Relaxed structures: InAs0.0625Sb0.9375/In0.5625Ga0.4375Sb on InP0.0625Sb0.9375(110)

Each layer is strained to the substrate's lattice, and an alloy is one quasirandom cell.

Bulk In0.5625Ga0.4375Sb, strained in its (110) plane (7 Ga, 9 In and 16 Sb atoms), relaxed in r2SCAN+rVV10:
32
Lattice="9.174 0 0 0 12.974 0 0 0 8.85" pbc="T T T"
Sb 2.397 4.881 1.007
Sb 6.864 11.279 1.007
In 4.618 0.02 1.075
In 9.13 0.039 1.067
Sb 6.778 4.777 1.106
Ga 4.624 6.412 1.071
In 9.142 6.42 1.065
Sb 2.295 11.395 1.11
Sb 9.061 1.745 3.32
In 2.337 3.243 3.331
Ga 6.823 3.247 3.338
Sb 4.592 7.909 3.319
Sb 0.008 8.102 3.328
In 2.355 9.689 3.345
In 6.829 9.678 3.34
Sb 4.689 1.611 3.406
Sb 6.792 4.804 5.533
Sb 2.404 11.485 5.534
Ga 4.626 0.043 5.573
In 9.141 0.034 5.569
Sb 2.388 4.907 5.624
Ga 4.625 6.418 5.564
In 9.144 6.42 5.567
Sb 6.774 11.37 5.63
Sb 4.589 1.716 7.667
Sb 0.004 1.852 7.74
Ga 2.348 3.271 7.724
Ga 6.832 3.255 7.727
Sb 4.687 8.018 7.742
Sb 9.068 8.213 7.728
In 2.343 9.692 7.722
Ga 6.824 9.692 7.721

A superlattice of the two layers (2 As, 14 Ga, 50 In and 62 Sb atoms), relaxed in r2SCAN:
128
Lattice="9.174 0 0 0 12.974 0 0 0 36.1074" pbc="T T T"
In 4.6 0.007 1.125
Sb 6.89 4.749 1.059
Sb 2.278 4.782 1.075
In 4.601 6.413 1.113
In 9.153 6.453 1.098
Sb 6.891 11.33 1.069
In 9.151 0.105 1.229
Sb 2.271 11.404 1.183
Sb 4.589 1.612 3.432
In 2.189 3.144 3.398
In 6.979 3.145 3.405
Sb 4.586 8.072 3.4
Sb 9.171 8.06 3.418
In 2.287 9.708 3.431
In 6.882 9.711 3.385
As 9.165 1.594 3.456
In 9.17 0.052 5.644
Sb 2.276 4.813 5.686
Sb 6.893 4.818 5.69
In 4.584 6.446 5.705
In 9.172 6.465 5.731
Sb 2.272 11.345 5.721
Sb 6.897 11.342 5.686
In 4.585 12.946 5.716
Sb 4.586 1.595 8.019
Sb 9.171 1.593 8.027
In 2.288 3.222 8.009
In 6.882 3.226 8.015
Sb 4.585 8.076 8.033
Sb 9.172 8.085 8.028
In 2.282 9.73 8.037
In 6.888 9.731 8.013
Sb 2.277 4.81 10.334
Sb 6.893 4.806 10.349
In 9.17 6.459 10.323
Sb 2.274 11.356 10.345
Sb 6.896 11.352 10.33
In 4.587 12.954 10.327
In 9.17 0.057 10.413
In 4.587 6.44 10.358
Sb 4.586 1.598 12.626
As 9.172 1.589 12.611
In 2.195 3.132 12.612
In 6.976 3.134 12.636
Sb 9.172 8.089 12.616
In 2.296 9.712 12.628
In 6.876 9.715 12.621
Sb 4.587 8.078 12.659
In 0.002 0.062 14.814
Sb 2.274 4.809 14.888
Sb 6.898 4.813 14.921
In 0.001 6.463 14.91
Sb 2.275 11.336 14.926
Sb 6.898 11.345 14.917
In 4.583 12.943 14.919
In 4.584 6.428 14.953
Sb 4.589 1.618 17.208
Sb 9.173 1.638 17.176
In 2.305 3.261 17.236
Sb 9.172 8.067 17.216
In 2.306 9.691 17.235
In 6.87 9.685 17.211
In 6.87 3.263 17.275
Sb 4.593 7.993 17.335
In 4.607 0.016 19.514
In 9.15 0.019 19.484
Sb 2.393 4.936 19.512
Ga 4.603 6.456 19.548
In 9.155 6.451 19.526
Sb 6.872 11.327 19.5
Sb 2.299 11.372 19.498
Sb 6.778 4.863 19.622
Sb 9.07 1.775 21.71
Sb 4.686 1.63 21.835
In 2.343 3.262 21.793
Ga 6.821 3.267 21.789
Sb 4.592 7.948 21.783
Sb 0.009 8.151 21.766
In 2.362 9.717 21.772
In 6.826 9.705 21.806
Ga 4.63 0.072 24.011
In 9.146 0.072 23.978
Sb 6.797 4.821 23.982
Ga 4.631 6.436 24.011
In 9.146 6.445 23.993
Sb 2.406 11.52 23.955
Sb 2.39 4.932 24.077
Sb 6.78 11.408 24.08
Sb 4.59 1.743 26.108
In 2.341 9.724 26.145
Sb 0.007 1.872 26.17
Ga 2.348 3.299 26.175
Ga 6.836 3.277 26.172
Sb 4.689 8.051 26.174
Sb 9.07 8.238 26.158
Ga 6.828 9.724 26.166
Sb 2.398 4.908 28.305
Ga 4.626 6.435 28.342
Sb 6.869 11.306 28.307
In 4.617 0.04 28.365
In 9.134 0.068 28.36
Sb 6.785 4.807 28.387
In 9.146 6.452 28.353
Sb 2.294 11.415 28.393
Sb 9.065 1.775 30.621
In 2.338 3.275 30.632
Ga 6.824 3.273 30.61
Sb 4.594 7.929 30.582
Sb 0.011 8.12 30.628
In 2.358 9.708 30.632
In 6.833 9.695 30.633
Sb 4.689 1.641 30.691
Sb 6.793 4.824 32.803
Ga 4.628 6.447 32.825
Sb 2.405 11.523 32.808
Ga 4.631 0.071 32.858
In 9.144 0.054 32.87
Sb 2.391 4.928 32.935
In 9.144 6.442 32.874
Sb 6.782 11.403 32.909
Sb 4.682 8.12 34.939
Sb 4.589 1.717 34.97
Ga 6.847 3.243 34.968
Ga 2.332 3.254 35.009
Sb 9.07 8.252 35.026
In 2.323 9.754 35.006
Ga 6.84 9.757 35.017
Sb 0.002 1.831 35.068
